Relaxed structures from a DFT study of SiH2(NEt2)2 adsorbed on hydroxylated bixbyite Y2O3(111), with 3.1 bridging OH per nm²

They can include metastable forms and reference structures, such as a clean host or a free molecule. Learned potentials proposed many of the starting structures, and made any amorphous part.

A slab (C8H34N2O78SiY48), relaxed in r2SCAN+rVV10 with the first 49 atoms held:
171
Lattice="14.9658 0 0 -7.4829 12.9608 0 0 0 35" pbc="T T F"
H -1.825 3.313 5.002
H 5.525 9.718 5.001
H -3.696 12.884 5
H 0.259 6.599 5.153
H -1.896 9.438 5.152
H 1.629 9.884 5.155
O -1.912 3.443 5.949
O 5.454 9.578 5.948
O -3.539 12.895 5.947
O 0.044 6.606 6.089
O -1.782 9.615 6.089
O 1.737 9.692 6.09
O 3.625 6.319 6.573
O -3.821 6.657 6.573
O 0.195 12.936 6.573
O 10.947 0.073 6.771
O 9.253 3.142 6.771
O 2.075 3.438 6.77
O 5.58 3.372 6.772
O 7.615 6.438 6.772
O 9.425 9.44 6.77
Y -1.958 5.545 7.085
Y 3.656 8.487 7.086
Y -1.699 11.879 7.085
Y 3.739 2.058 7.239
Y 7.326 2.067 7.162
Y 11.31 2.204 7.24
Y 9.509 5.306 7.162
Y 5.612 5.577 7.162
Y 7.397 8.688 7.24
Y 1.765 5.472 7.426
Y -0.001 8.637 7.362
Y -3.624 8.691 7.426
Y 1.857 11.748 7.427
Y 0.221 2.395 7.503
Y -5.519 11.567 7.505
Y 5.295 11.95 7.504
O 1.839 0.818 7.775
O 13.335 1.179 7.775
O 7.274 10.954 7.776
O 5.481 0.798 8.087
O 11.531 4.343 8.086
O -0.264 4.528 8.118
O 5.435 7.81 8.087
O 3.69 10.464 8.118
O -3.429 10.92 8.118
O -1.657 7.545 8.301
O 1.773 7.75 8.301
O -0.12 10.617 8.302
O 7.566 2.322 9.301
O 5.704 5.248 9.307
O 9.173 5.404 9.306
O 11.027 1.93 9.47
O 3.64 2.439 9.47
O 7.776 8.585 9.481
O 2.049 5.16 9.639
O -4.035 8.607 9.645
O 1.996 12.143 9.645
O 0.232 2.15 9.731
O -5.737 11.68 9.735
O 5.495 12.077 9.739
Y 2.103 0.943 10.107
Y 13.094 1.347 10.107
Y 7.252 10.667 10.101
Y 5.618 1.335 10.184
Y 10.992 4.194 10.186
Y 5.833 7.422 10.198
Y 0.008 4.327 10.32
Y -3.736 10.788 10.324
Y 3.719 10.794 10.34
Y 7.482 4.321 10.358
Y 9.129 1.22 10.465
Y 3.974 4.434 10.468
Y 1.888 7.302 10.547
Y 9.346 7.298 10.49
Y -2.096 7.683 10.541
Y 0.225 10.934 10.536
O -0.207 6.494 10.922
O 1.963 9.52 10.931
O -1.749 9.905 10.92
O 4.026 0.017 11.006
O 12.931 3.478 10.998
O 5.491 9.468 11.03
O 7.188 0.058 11.173
O 11.317 6.191 11.189
O 3.946 6.687 11.202
O 5.785 3.221 11.378
O 9.271 3.402 11.382
O 7.39 6.338 11.39
O 13.187 0.872 12.332
O 1.647 1.095 12.339
O 7.609 10.985 12.354
O 9.546 0.846 12.542
O 0.271 4.113 12.515
O -4.048 10.649 12.531
O 3.424 4.233 12.561
O 9.479 7.839 12.592
O 3.753 11.079 12.589
O -1.835 7.798 12.85
O 1.68 7.467 12.881
O 0.206 10.649 12.865
Y -1.759 3.162 13.203
Y -0.198 6.23 13.161
Y 2.116 9.677 13.22
Y 5.693 9.95 13.202
Y -1.977 10.005 13.163
Y -3.864 12.89 13.215
Y 0 0.016 13.293
Y 3.612 6.278 13.435
Y -3.736 6.576 13.422
Y 0.089 12.931 13.419
Y 9.356 3.06 13.532
Y 5.454 3.288 13.528
Y 7.631 6.572 13.541
Y 11.307 0.17 13.566
Y 1.932 3.039 13.564
Y 9.191 9.722 13.582
O 7.351 2.195 13.906
O -2.059 5.2 13.872
O 9.383 5.271 13.916
O 5.702 5.454 13.874
O 4.135 8.468 13.944
O -1.942 12.144 13.864
O 3.805 1.948 14.097
O 11.354 2.332 14.074
O 7.272 8.687 14.072
O 5.784 12.001 14.535
O -0.053 2.033 14.551
O 1.787 5.125 14.648
O -5.69 11.979 14.554
O -3.894 8.726 14.699
O 1.972 12.208 14.682
H -0.212 9.517 15.212
H 1.34 7.446 15.269
H 5.67 11.62 15.413
H -0.291 2.033 15.482
H -5.592 12.171 15.49
H 1.866 5.347 15.58
Si 4 8.537 15.64
H -3.73 8.743 15.646
H 4.523 10.015 15.619
H 1.935 11.884 15.584
H 3.509 7.031 15.662
H -0.944 8.012 15.839
C -0.18 8.775 16.021
N 2.29 9.147 15.961
C 1.215 8.154 16.089
H 6.066 5.628 16.19
H 6.519 9.672 16.425
N 5.158 8.16 16.895
H -0.451 9.298 16.94
H 1.291 10.749 16.919
H 3.057 10.824 16.908
H 1.302 7.562 17.013
C 2.205 10.149 17.034
C 6.24 5.928 17.227
H 7.24 6.364 17.299
C 6.222 9.074 17.29
H 4.185 6.444 17.558
H 7.113 8.491 17.55
C 5.164 6.92 17.66
H 6.229 5.035 17.858
H 5.04 10.656 18.177
C 2.229 9.584 18.453
C 5.86 9.989 18.456
H 3.081 8.914 18.582
H 5.282 7.151 18.729
H 1.317 9.034 18.693
H 6.715 10.602 18.754
H 2.321 10.397 19.177
H 5.539 9.417 19.329

A slab (C8H34N2O78SiY48), relaxed in r2SCAN+rVV10 with the first 49 atoms held:
171
Lattice="14.9658 0 0 -7.4829 12.9608 0 0 0 35" pbc="T T F"
H -1.825 3.313 5.002
H 5.525 9.718 5.001
H -3.696 12.884 5
H 0.259 6.599 5.153
H -1.896 9.438 5.152
H 1.629 9.884 5.155
O -1.912 3.443 5.949
O 5.454 9.578 5.948
O -3.539 12.895 5.947
O 0.044 6.606 6.089
O -1.782 9.615 6.089
O 1.737 9.692 6.09
O 3.625 6.319 6.573
O -3.821 6.657 6.573
O 0.195 12.936 6.573
O 10.947 0.073 6.771
O 9.253 3.142 6.771
O 2.075 3.438 6.77
O 5.58 3.372 6.772
O 7.615 6.438 6.772
O 9.425 9.44 6.77
Y -1.958 5.545 7.085
Y 3.656 8.487 7.086
Y -1.699 11.879 7.085
Y 3.739 2.058 7.239
Y 7.326 2.067 7.162
Y 11.31 2.204 7.24
Y 9.509 5.306 7.162
Y 5.612 5.577 7.162
Y 7.397 8.688 7.24
Y 1.765 5.472 7.426
Y -0.001 8.637 7.362
Y -3.624 8.691 7.426
Y 1.857 11.748 7.427
Y 0.221 2.395 7.503
Y -5.519 11.567 7.505
Y 5.295 11.95 7.504
O 1.839 0.818 7.775
O 13.335 1.179 7.775
O 7.274 10.954 7.776
O 5.481 0.798 8.087
O 11.531 4.343 8.086
O -0.264 4.528 8.118
O 5.435 7.81 8.087
O 3.69 10.464 8.118
O -3.429 10.92 8.118
O -1.657 7.545 8.301
O 1.773 7.75 8.301
O -0.12 10.617 8.302
O 7.565 2.322 9.301
O 5.702 5.248 9.307
O 9.173 5.404 9.306
O 11.027 1.93 9.47
O 3.639 2.441 9.472
O 7.776 8.585 9.48
O 2.048 5.161 9.64
O -4.035 8.607 9.645
O 1.995 12.144 9.644
O 0.232 2.149 9.731
O -5.737 11.68 9.735
O 5.496 12.077 9.738
Y 2.102 0.943 10.108
Y 13.094 1.346 10.107
Y 7.253 10.667 10.1
Y 5.617 1.337 10.185
Y 10.992 4.193 10.186
Y 5.833 7.422 10.196
Y 0.008 4.327 10.32
Y -3.736 10.788 10.324
Y 3.719 10.794 10.339
Y 7.482 4.321 10.357
Y 9.129 1.22 10.466
Y 3.974 4.435 10.469
Y 1.886 7.304 10.547
Y 9.347 7.298 10.489
Y -2.096 7.683 10.542
Y 0.223 10.934 10.536
O -0.208 6.493 10.923
O 1.962 9.522 10.932
O -1.75 9.905 10.92
O 4.025 0.018 11.006
O 12.93 3.476 10.998
O 5.492 9.467 11.027
O 7.186 0.06 11.173
O 11.318 6.191 11.189
O 3.946 6.691 11.201
O 5.785 3.225 11.383
O 9.27 3.401 11.382
O 7.388 6.336 11.391
O 13.188 0.87 12.334
O 1.646 1.094 12.341
O 7.611 10.986 12.353
O 9.544 0.846 12.543
O 0.271 4.111 12.514
O -4.048 10.65 12.531
O 3.426 4.24 12.566
O 9.48 7.838 12.591
O 3.754 11.081 12.583
O 1.677 7.471 12.881
O -1.835 7.797 12.852
O 0.202 10.65 12.861
Y -1.759 3.16 13.204
Y -0.196 6.228 13.164
Y 2.116 9.684 13.221
Y 5.696 9.946 13.196
Y -1.976 10.004 13.164
Y -3.864 12.891 13.216
Y 0 0.015 13.296
Y 3.606 6.286 13.432
Y -3.736 6.575 13.422
Y 0.086 12.93 13.418
Y 9.356 3.059 13.532
Y 5.454 3.296 13.534
Y 7.628 6.57 13.54
Y 11.307 0.167 13.563
Y 1.931 3.041 13.564
Y 9.192 9.72 13.582
O 7.351 2.196 13.908
O -2.059 5.198 13.87
O 9.382 5.269 13.917
O 5.7 5.463 13.901
O 4.124 8.492 13.946
O -1.943 12.144 13.866
O 3.807 1.952 14.096
O 11.353 2.329 14.074
O 7.272 8.683 14.066
O 5.776 11.985 14.533
O -0.053 2.031 14.552
O 1.769 5.127 14.642
O -5.69 11.979 14.555
O -3.897 8.724 14.7
O 1.974 12.183 14.671
H -0.208 9.565 15.229
H 1.306 7.46 15.289
H 5.67 11.61 15.415
H -0.287 2.039 15.484
H -5.59 12.169 15.491
H 1.861 5.357 15.571
H 3.438 7.024 15.611
Si 3.986 8.507 15.643
H -3.734 8.742 15.647
H 1.937 11.867 15.576
H 4.528 9.97 15.711
H -0.968 8.067 15.844
C -0.193 8.817 16.035
N 2.287 9.139 15.988
C 1.19 8.17 16.109
H 5.127 5.923 16.411
N 5.17 7.984 16.823
H 6.237 9.759 16.75
H 1.299 10.76 16.922
H 3.066 10.822 16.913
H 1.259 7.576 17.033
H 7.229 8.341 17
H -0.461 9.339 16.955
C 2.21 10.156 17.046
C 5.259 6.593 17.267
C 6.273 8.808 17.287
H 6.276 6.413 17.636
H 3.237 6.359 17.985
C 4.257 6.22 18.353
C 2.23 9.613 18.473
H 4.373 5.174 18.65
H 3.093 8.962 18.618
H 1.329 9.044 18.712
C 6.275 9.08 18.788
H 5.359 9.594 19.09
H 7.127 9.708 19.063
H 4.375 6.845 19.241
H 2.293 10.438 19.185
H 6.348 8.155 19.363

A slab (C8H34N2O78SiY48), relaxed in r2SCAN+rVV10 with the first 49 atoms held:
171
Lattice="14.9658 0 0 -7.4829 12.9608 0 0 0 35" pbc="T T F"
H -1.825 3.313 5.002
H 5.525 9.718 5.001
H -3.696 12.884 5
H 0.259 6.599 5.153
H -1.896 9.438 5.152
H 1.629 9.884 5.155
O -1.912 3.443 5.949
O 5.454 9.578 5.948
O -3.539 12.895 5.947
O 0.044 6.606 6.089
O -1.782 9.615 6.089
O 1.737 9.692 6.09
O 3.625 6.319 6.573
O -3.821 6.657 6.573
O 0.195 12.936 6.573
O 10.947 0.073 6.771
O 9.253 3.142 6.771
O 2.075 3.438 6.77
O 5.58 3.372 6.772
O 7.615 6.438 6.772
O 9.425 9.44 6.77
Y -1.958 5.545 7.085
Y 3.656 8.487 7.086
Y -1.699 11.879 7.085
Y 3.739 2.058 7.239
Y 7.326 2.067 7.162
Y 11.31 2.204 7.24
Y 9.509 5.306 7.162
Y 5.612 5.577 7.162
Y 7.397 8.688 7.24
Y 1.765 5.472 7.426
Y -0.001 8.637 7.362
Y -3.624 8.691 7.426
Y 1.857 11.748 7.427
Y 0.221 2.395 7.503
Y -5.519 11.567 7.505
Y 5.295 11.95 7.504
O 1.839 0.818 7.775
O 13.335 1.179 7.775
O 7.274 10.954 7.776
O 5.481 0.798 8.087
O 11.531 4.343 8.086
O -0.264 4.528 8.118
O 5.435 7.81 8.087
O 3.69 10.464 8.118
O -3.429 10.92 8.118
O -1.657 7.545 8.301
O 1.773 7.75 8.301
O -0.12 10.617 8.302
O 7.566 2.32 9.301
O 5.702 5.248 9.307
O 9.174 5.402 9.306
O 11.028 1.929 9.471
O 3.64 2.442 9.472
O 7.777 8.584 9.481
O 2.05 5.162 9.641
O -4.035 8.606 9.645
O 1.994 12.143 9.644
O 0.232 2.15 9.731
O -5.737 11.68 9.734
O 5.495 12.076 9.738
Y 2.102 0.943 10.107
Y 13.095 1.346 10.108
Y 7.252 10.667 10.1
Y 5.618 1.337 10.185
Y 10.993 4.192 10.186
Y 5.835 7.42 10.197
Y 0.009 4.327 10.32
Y -3.736 10.788 10.323
Y 3.718 10.794 10.339
Y 7.483 4.319 10.356
Y 9.129 1.219 10.466
Y 3.975 4.436 10.471
Y 9.347 7.297 10.489
Y -2.096 7.683 10.54
Y 0.223 10.933 10.536
Y 1.889 7.305 10.55
O -0.206 6.495 10.923
O 1.96 9.522 10.933
O -1.751 9.905 10.919
O 4.026 0.018 11.005
O 12.932 3.476 11
O 5.491 9.466 11.026
O 7.187 0.059 11.174
O 11.319 6.19 11.187
O 3.949 6.693 11.207
O 5.786 3.224 11.382
O 9.271 3.398 11.38
O 7.389 6.333 11.39
O 13.188 0.869 12.335
O 1.647 1.095 12.34
O 7.611 10.985 12.351
O 9.546 0.843 12.544
O 0.273 4.114 12.516
O -4.05 10.65 12.529
O 3.429 4.244 12.567
O 9.481 7.835 12.591
O 3.754 11.081 12.583
O -1.836 7.797 12.847
O 1.681 7.471 12.885
O 0.198 10.649 12.863
Y -1.757 3.16 13.205
Y -0.197 6.233 13.162
Y 2.112 9.687 13.226
Y 5.694 9.945 13.194
Y -1.98 10.004 13.163
Y -3.864 12.891 13.214
Y 0.002 0.014 13.295
Y 3.615 6.291 13.441
Y -3.735 6.574 13.421
Y 0.085 12.929 13.419
Y 9.359 3.054 13.53
Y 5.455 3.297 13.533
Y 7.636 6.562 13.542
Y 11.309 0.163 13.566
Y 1.935 3.042 13.563
Y 9.191 9.72 13.578
O 7.352 2.196 13.911
O -2.056 5.199 13.873
O 9.391 5.262 13.907
O 5.701 5.462 13.901
O -1.945 12.143 13.866
O 4.122 8.5 13.969
O 3.809 1.951 14.094
O 11.356 2.325 14.076
O 7.272 8.684 14.061
O 5.783 11.978 14.533
O -0.05 2.032 14.552
O -5.688 11.977 14.553
O 1.795 5.121 14.651
O -3.897 8.725 14.698
O 1.971 12.18 14.671
H -0.279 9.435 15.207
H 1.305 7.394 15.284
H 5.68 11.602 15.415
H -0.285 2.038 15.483
H -5.59 12.166 15.49
H 1.867 5.339 15.584
H -3.73 8.742 15.644
H 1.93 11.861 15.574
H 3.482 7.04 15.655
Si 3.947 8.548 15.664
H 4.392 10.043 15.694
H -0.996 7.922 15.833
H 7.372 7.24 16.016
C -0.246 8.697 16.02
N 2.216 9.113 15.974
C 1.16 8.102 16.1
H 5.027 6.121 16.504
H 7.304 5.546 16.603
C 7.091 6.588 16.85
N 5.138 8.149 16.895
H -0.533 9.219 16.934
H 1.174 10.712 16.895
H 2.939 10.813 16.914
H 1.252 7.518 17.028
C 2.095 10.128 17.033
C 5.601 6.788 17.146
H 6.974 9.17 17.145
H 5.522 10.136 17.327
C 5.951 9.158 17.557
H 7.733 6.869 17.687
H 5.396 6.485 18.183
C 2.114 9.579 18.458
H 2.97 8.916 18.593
H 1.208 9.019 18.698
C 6.032 9.005 19.073
H 2.192 10.399 19.174
H 6.525 8.076 19.366
H 5.037 9.011 19.522
H 6.605 9.83 19.503

A slab (C8H34N2O78SiY48), relaxed in r2SCAN+rVV10 with the first 49 atoms held:
171
Lattice="14.9658 0 0 -7.4829 12.9608 0 0 0 35" pbc="T T F"
H -1.825 3.313 5.002
H 5.525 9.718 5.001
H -3.696 12.884 5
H 0.259 6.599 5.153
H -1.896 9.438 5.152
H 1.629 9.884 5.155
O -1.912 3.443 5.949
O 5.454 9.578 5.948
O -3.539 12.895 5.947
O 0.044 6.606 6.089
O -1.782 9.615 6.089
O 1.737 9.692 6.09
O 3.625 6.319 6.573
O -3.821 6.657 6.573
O 0.195 12.936 6.573
O 10.947 0.073 6.771
O 9.253 3.142 6.771
O 2.075 3.438 6.77
O 5.58 3.372 6.772
O 7.615 6.438 6.772
O 9.425 9.44 6.77
Y -1.958 5.545 7.085
Y 3.656 8.487 7.086
Y -1.699 11.879 7.085
Y 3.739 2.058 7.239
Y 7.326 2.067 7.162
Y 11.31 2.204 7.24
Y 9.509 5.306 7.162
Y 5.612 5.577 7.162
Y 7.397 8.688 7.24
Y 1.765 5.472 7.426
Y -0.001 8.637 7.362
Y -3.624 8.691 7.426
Y 1.857 11.748 7.427
Y 0.221 2.395 7.503
Y -5.519 11.567 7.505
Y 5.295 11.95 7.504
O 1.839 0.818 7.775
O 13.335 1.179 7.775
O 7.274 10.954 7.776
O 5.481 0.798 8.087
O 11.531 4.343 8.086
O -0.264 4.528 8.118
O 5.435 7.81 8.087
O 3.69 10.464 8.118
O -3.429 10.92 8.118
O -1.657 7.545 8.301
O 1.773 7.75 8.301
O -0.12 10.617 8.302
O 7.565 2.323 9.3
O 5.706 5.248 9.306
O 9.177 5.405 9.306
O 11.03 1.931 9.47
O 3.64 2.441 9.473
O 7.778 8.585 9.482
O 2.052 5.16 9.641
O -4.033 8.607 9.645
O 1.993 12.144 9.643
O 0.233 2.15 9.732
O -5.739 11.679 9.735
O 5.492 12.075 9.739
Y 2.101 0.942 10.107
Y 13.096 1.345 10.109
Y 7.249 10.667 10.101
Y 5.617 1.338 10.186
Y 10.997 4.194 10.187
Y 5.838 7.419 10.194
Y 0.009 4.328 10.322
Y -3.738 10.789 10.324
Y 3.711 10.794 10.339
Y 7.486 4.319 10.355
Y 9.13 1.222 10.461
Y 3.979 4.437 10.471
Y 1.894 7.296 10.548
Y 9.351 7.298 10.489
Y -2.093 7.686 10.541
Y 0.22 10.938 10.535
O -0.209 6.496 10.923
O 1.948 9.517 10.925
O -1.751 9.909 10.924
O 4.024 0.016 11.004
O 12.935 3.475 11
O 5.484 9.464 11.025
O 7.187 0.063 11.172
O 11.325 6.194 11.191
O 3.96 6.694 11.211
O 5.789 3.226 11.382
O 9.274 3.404 11.38
O 7.393 6.332 11.389
O 13.193 0.866 12.335
O 1.641 1.081 12.34
O 7.6 10.979 12.354
O 9.548 0.85 12.535
O 0.279 4.119 12.518
O -4.055 10.647 12.53
O 3.438 4.246 12.565
O 9.484 7.834 12.592
O 3.737 11.076 12.582
O 1.696 7.446 12.865
O -1.826 7.806 12.86
O 0.196 10.657 12.875
Y -1.752 3.159 13.205
Y -0.198 6.238 13.164
Y 2.094 9.663 13.213
Y 5.677 9.93 13.189
Y -1.979 10.015 13.165
Y -3.87 12.888 13.214
Y -0.004 0.005 13.302
Y -3.731 6.577 13.426
Y 0.086 12.944 13.419
Y 9.365 3.057 13.53
Y 5.457 3.298 13.533
Y 3.625 6.29 13.452
Y 7.64 6.562 13.536
Y 11.304 0.164 13.563
Y 1.942 3.036 13.555
Y 9.184 9.716 13.579
O 7.354 2.204 13.904
O -2.054 5.198 13.868
O 9.396 5.267 13.918
O 5.709 5.466 13.912
O -1.946 12.151 13.862
O 4.085 8.532 14.019
O 7.26 8.669 14.049
O 3.814 1.947 14.084
O 11.361 2.329 14.069
O 5.766 11.947 14.534
O -0.047 2.027 14.551
O -5.695 11.969 14.557
O 1.848 5.072 14.67
O -3.901 8.727 14.702
O 1.971 12.277 14.698
H 1.296 7.181 15.192
H 5.663 11.628 15.437
H -0.27 2.046 15.486
H -5.602 12.142 15.498
H 1.919 5.264 15.609
H -0.003 8.293 15.626
H -3.745 8.741 15.65
H 1.936 11.948 15.597
H 3.421 7.029 15.654
Si 3.773 8.573 15.695
H 4.08 10.101 15.771
H 0.023 10.892 15.835
C 0.987 7.912 15.936
N 1.972 9 15.878
H 6.971 9.989 16.298
H 5.296 6.277 16.385
H 2.444 10.779 16.839
C 1.685 9.997 16.922
C 0.279 10.586 16.854
N 4.926 8.247 16.967
H 0.183 6.333 17.168
H -0.478 9.873 17.188
C 5.444 6.916 17.259
C 0.844 7.197 17.276
C 6.956 9.68 17.346
H 6.531 6.976 17.401
H 7.647 8.838 17.432
H 0.2 11.465 17.498
H 1.82 6.851 17.621
H 4.903 10.184 17.716
C 5.537 9.296 17.769
H 1.836 9.567 17.923
H 7.338 10.491 17.973
H 0.423 7.836 18.053
H 3.753 6.072 18.308
C 4.815 6.256 18.482
H 5.294 5.298 18.699
H 5.548 8.994 18.825
H 4.904 6.884 19.371

The free adsorbate (C8H22N2Si), relaxed in r2SCAN+rVV10:
33
C8H22N2Si
Si 0.114 0.062 -1.351
H 0.551 1.259 -2.122
H -0.102 -1.1 -2.261
C 2.87 1.271 1.164
C 2.603 0.618 -0.188
N 1.382 -0.171 -0.221
C 1.332 -1.335 0.653
C 2.346 -2.419 0.304
H 2.021 1.89 1.465
H 3.043 0.531 1.947
H 3.757 1.904 1.11
H 2.515 1.393 -0.952
H 3.473 0.009 -0.472
H 1.465 -1.033 1.7
H 0.32 -1.75 0.594
H 3.371 -2.066 0.43
H 2.223 -2.739 -0.732
H 2.215 -3.287 0.953
C -1.576 0.842 1.822
C -1.595 1.328 0.376
N -1.409 0.258 -0.596
C -2.594 -0.52 -0.918
C -3.538 0.171 -1.897
H -0.609 0.398 2.056
H -2.347 0.089 1.996
H -1.755 1.669 2.513
H -2.534 1.857 0.172
H -0.799 2.068 0.239
H -2.275 -1.475 -1.343
H -3.134 -0.761 0.006
H -3.87 1.138 -1.517
H -3.037 0.339 -2.852
H -4.427 -0.439 -2.076
